Relaxed crystal structures

Li2HfCl6 (R-3), relaxed in r2SCAN+D4:
{"group": "R-3", "cell": {"a": 6.314, "c": 17.771}, "sites": [["Li", "6c", 0, 0, 0.333], ["Hf", "3a", 0, 0, 0], ["Cl", "18f", 0.001, 0.3213, 0.0781]]}

Li2ZrCl6 (R-3), relaxed in r2SCAN+D4:
{"group": "R-3", "cell": {"a": 6.335, "c": 17.768}, "sites": [["Li", "6c", 0, 0, 0.3331], ["Zr", "3a", 0, 0, 0], ["Cl", "18f", 0.0008, 0.3235, 0.0784]]}

LiGaCl4 (P21/c), relaxed in r2SCAN+D4:
{"group": "P2_1/c", "cell": {"a": 6.981, "b": 6.393, "c": 12.793, "beta": 93}, "sites": [["Li", "4e", 0.1476, 0.9847, 0.3676], ["Ga", "4e", 0.7007, 0.3219, 0.899], ["Cl", "4e", 0.6892, 0.1779, 0.0525], ["Cl", "4e", 0.8126, 0.6392, 0.9324], ["Cl", "4e", 0.932, 0.1793, 0.8119], ["Cl", "4e", 0.431, 0.3166, 0.808]]}

Li3Ge4Cl11 (C2), relaxed in r2SCAN+D4:
{"group": "C2", "cell": {"a": 18.478, "b": 5.51, "c": 8.95, "beta": 100.13}, "sites": [["Li", "2a", 0, 0, 0], ["Li", "4c", 0.1821, -0.0792, 0.9041], ["Ge", "4c", 0.107, 0.0009, 0.5275], ["Ge", "4c", 0.1305, 0.493, 0.1667], ["Cl", "2a", 0, 0.4516, 0], ["Cl", "4c", 0.0566, -0.0444, 0.7551], ["Cl", "4c", 0.1039, 0.4091, 0.5213], ["Cl", "4c", 0.1274, 0.9285, 0.1446], ["Cl", "4c", 0.1861, 0.4589, 0.9492], ["Cl", "4c", 0.2312, -0.0376, 0.6707]]}

Li3Ge4Br11 (P-1), relaxed in r2SCAN+D4:
{"group": "P-1", "cell": {"a": 7.008, "b": 7.024, "c": 10.727, "alpha": 84.74, "beta": 89.64, "gamma": 79.03}, "sites": [["Li", "1a", 0, 0, 0], ["Li", "2i", 0.8201, 0.1006, 0.6379], ["Ge", "2i", 0.5112, 0.2647, 0.9068], ["Ge", "2i", 0.2556, 0.332, 0.5538], ["Br", "1f", 0.5, 0, 0.5], ["Br", "2i", 0.286, 0.0679, 0.1424], ["Br", "2i", 0.1352, 0.1814, 0.7508], ["Br", "2i", 0.9658, 0.2588, 0.4226], ["Br", "2i", 0.7821, 0.3405, 0.033], ["Br", "2i", 0.5976, 0.4331, 0.6952]]}

Li3Ge4Br11 (C2/m), relaxed in r2SCAN+D4:
{"group": "C2/m", "cell": {"a": 12.98, "b": 3.971, "c": 19.314, "beta": 89.29}, "sites": [["Li", "2a", 0, 0, 0], ["Li", "4i", 0.365, 0, 0.4612], ["Ge", "4i", 0.5345, 0, 0.163], ["Ge", "4i", 0.0961, 0, 0.3509], ["Br", "4i", 0.6277, 0, 0.0496], ["Br", "4i", 0.9049, 0, 0.1243], ["Br", "4i", 0.1795, 0, 0.2292], ["Br", "4i", 0.4555, 0, 0.3264], ["Br", "4i", 0.7363, 0, 0.416], ["Br", "2c", 0, 0, 0.5]]}

LiTiOF3 (P1), relaxed in r2SCAN+D4:
{"group": "P1", "cell": {"a": 5.508, "b": 4.675, "c": 5.496, "alpha": 88.79, "beta": 114.07, "gamma": 91.51}, "sites": [["Li", "1a", 0.5, 0, 0.5], ["Li", "1a", 0.0164, 0.5004, 0.5018], ["Ti", "1a", 0.0231, 0.0273, -0.0192], ["Ti", "1a", 0.5383, 0.5204, 0.0114], ["O", "1a", 0.1776, 0.2848, 0.8654], ["O", "1a", 0.8329, 0.7082, 0.1249], ["F", "1a", 0.3432, 0.7871, 0.141], ["F", "1a", 0.6712, 0.213, 0.8546], ["F", "1a", 0.6358, 0.3052, 0.3302], ["F", "1a", 0.3737, 0.6938, 0.6693], ["F", "1a", 0.8672, 0.8171, 0.6637], ["F", "1a", 0.1379, 0.176, 0.3277]]}

LiTaNF3 (P1), relaxed in r2SCAN+D4:
{"group": "P1", "cell": {"a": 6.172, "b": 5.469, "c": 5.509, "alpha": 71.11, "beta": 113.96, "gamma": 84.27}, "sites": [["Li", "1a", 0.5, 0, 0.5], ["Li", "1a", -0.0342, 0.8848, 0.3709], ["Ta", "1a", 0.0751, 0.2052, -0.2366], ["Ta", "1a", 0.5416, 0.6133, 0.155], ["N", "1a", 0.3936, -0.0514, 1.103], ["N", "1a", 0.8771, 0.5303, 0.4265], ["F", "1a", 0.2581, 0.477, -0.1066], ["F", "1a", 0.9101, 0.1691, 0.9976], ["F", "1a", 0.4544, 0.3745, 0.4259], ["F", "1a", 0.5964, 0.6746, 0.8215], ["F", "1a", 0.8572, 0.9837, 0.6262], ["F", "1a", 0.1968, 0.0646, 0.5367]]}

Li3Ge4Br11 (C2), relaxed in r2SCAN+D4:
{"group": "C2", "cell": {"a": 20.373, "b": 5.663, "c": 9.081, "beta": 105.03}, "sites": [["Li", "2a", 0, 0, 0], ["Li", "4c", 0.1315, 0.5131, 0.1912], ["Ge", "4c", 0.053, 0.5474, 0.7184], ["Ge", "4c", 0.2371, 0.5347, 0.6739], ["Br", "2a", 0, 0.496, 0], ["Br", "4c", 0.0443, 0.98, 0.7437], ["Br", "4c", 0.0932, 0.5353, 0.4622], ["Br", "4c", 0.1357, 0.0111, 0.1741], ["Br", "4c", 0.182, 0.5224, 0.9019], ["Br", "4c", 0.2392, 0.9846, 0.6629]]}

LiWSbO6 (Pbcn), relaxed in r2SCAN+D4:
{"group": "Pbcn", "cell": {"a": 4.561, "b": 17.212, "c": 5.026}, "sites": [["Sb", "4c", 0, 0.0472, 0.25], ["Li", "4c", 0, 0.3966, 0.25], ["W", "4c", 0, 0.7085, 0.25], ["O", "8d", 0.264, 0.1299, 0.3949], ["O", "8d", 0.2708, 0.4627, 0.4274], ["O", "8d", 0.2565, 0.7823, 0.4446]]}

Li3Ge4Cl11 (P-1), relaxed in r2SCAN+D4:
{"group": "P-1", "cell": {"a": 6.621, "b": 6.388, "c": 10.415, "alpha": 86.88, "beta": 87.73, "gamma": 81.75}, "sites": [["Li", "1a", 0, 0, 0], ["Li", "2i", 0.2713, 0.3515, 0.5539], ["Ge", "2i", 0.7887, 0.1433, 0.6342], ["Ge", "2i", 0.4079, 0.2907, 0.9093], ["Cl", "1f", 0.5, 0, 0.5], ["Cl", "2i", 0.2547, 0.1527, 0.0961], ["Cl", "2i", 0.1056, 0.229, 0.7674], ["Cl", "2i", 0.9452, 0.2682, 0.4439], ["Cl", "2i", 0.7283, 0.3542, 0.0581], ["Cl", "2i", 0.5858, 0.4796, 0.6526]]}

Li3Ge4Cl11 (P-1), relaxed in r2SCAN:
{"group": "P-1", "cell": {"a": 6.638, "b": 6.466, "c": 10.612, "alpha": 85.75, "beta": 88.73, "gamma": 82.28}, "sites": [["Li", "1a", 0, 0, 0], ["Li", "2i", 0.2731, 0.3485, 0.5541], ["Ge", "2i", 0.7928, 0.1386, 0.6329], ["Ge", "2i", 0.4092, 0.2939, 0.9097], ["Cl", "1f", 0.5, 0, 0.5], ["Cl", "2i", 0.2612, 0.1448, 0.0924], ["Cl", "2i", 0.11, 0.2256, 0.7665], ["Cl", "2i", 0.9453, 0.2694, 0.447], ["Cl", "2i", 0.7309, 0.3594, 0.0587], ["Cl", "2i", 0.5906, 0.4682, 0.6505]]}

Li3Ge4Br11 (P-1), relaxed in r2SCAN:
{"group": "P-1", "cell": {"a": 9.219, "b": 10.517, "c": 12.612, "alpha": 109.71, "beta": 107.01, "gamma": 90.28}, "sites": [["Li", "2i", 0.0677, 0.3412, 0.0545], ["Li", "2i", 0.1912, 0.2192, 0.5326], ["Li", "2i", 0.4343, 0.1563, 0.9558], ["Ge", "2i", 0.1317, 0.5425, 0.4046], ["Ge", "2i", 0.2295, 0.0155, 0.1223], ["Ge", "2i", 0.2734, 0.454, 0.8662], ["Ge", "2i", 0.3605, 0.9064, 0.5688], ["Br", "2i", 0.0055, 0.6074, 0.1552], ["Br", "2i", 0.1015, 0.8371, 0.5745], ["Br", "2i", 0.133, 0.0807, 0.9401], ["Br", "2i", 0.1707, 0.3161, 0.266], ["Br", "2i", 0.2246, 0.48, 0.5903], ["Br", "2i", 0.2532, 0.7685, 0.0091], ["Br", "2i", 0.2735, 1.0043, 0.4047], ["Br", "2i", 0.3182, 0.2142, 0.7464], ["Br", "2i", 0.3686, 0.4181, 0.0614], ["Br", "2i", 0.3959, 0.6683, 0.4348], ["Br", "2i", 0.4924, 0.9018, 0.8445]]}

Li3Ge4Br11 (P-1), relaxed in r2SCAN+rVV10:
{"group": "P-1", "cell": {"a": 8.879, "b": 10.472, "c": 12.064, "alpha": 111.2, "beta": 106.89, "gamma": 90.02}, "sites": [["Li", "2i", 0.0624, 0.335, 0.0542], ["Li", "2i", 0.2436, 0.25, 0.4921], ["Li", "2i", 0.4367, 0.1606, 0.9513], ["Ge", "2i", 0.1238, 0.5641, 0.4123], ["Ge", "2i", 0.2229, 0.0222, 0.1245], ["Ge", "2i", 0.2804, 0.4567, 0.8674], ["Ge", "2i", 0.3617, 0.9193, 0.5741], ["Br", "2i", 0.0157, 0.6076, 0.1656], ["Br", "2i", 0.0771, 0.8374, 0.5517], ["Br", "2i", 0.1297, 0.0785, 0.9268], ["Br", "2i", 0.1682, 0.3077, 0.279], ["Br", "2i", 0.211, 0.5095, 0.6164], ["Br", "2i", 0.2495, 0.7647, 0.0047], ["Br", "2i", 0.2824, -0.0086, 0.3829], ["Br", "2i", 0.3302, 0.2153, 0.7374], ["Br", "2i", 0.3692, 0.42, 0.0737], ["Br", "2i", 0.4212, 0.6734, 0.4497], ["Br", "2i", 0.4845, 0.8954, 0.8356]]}
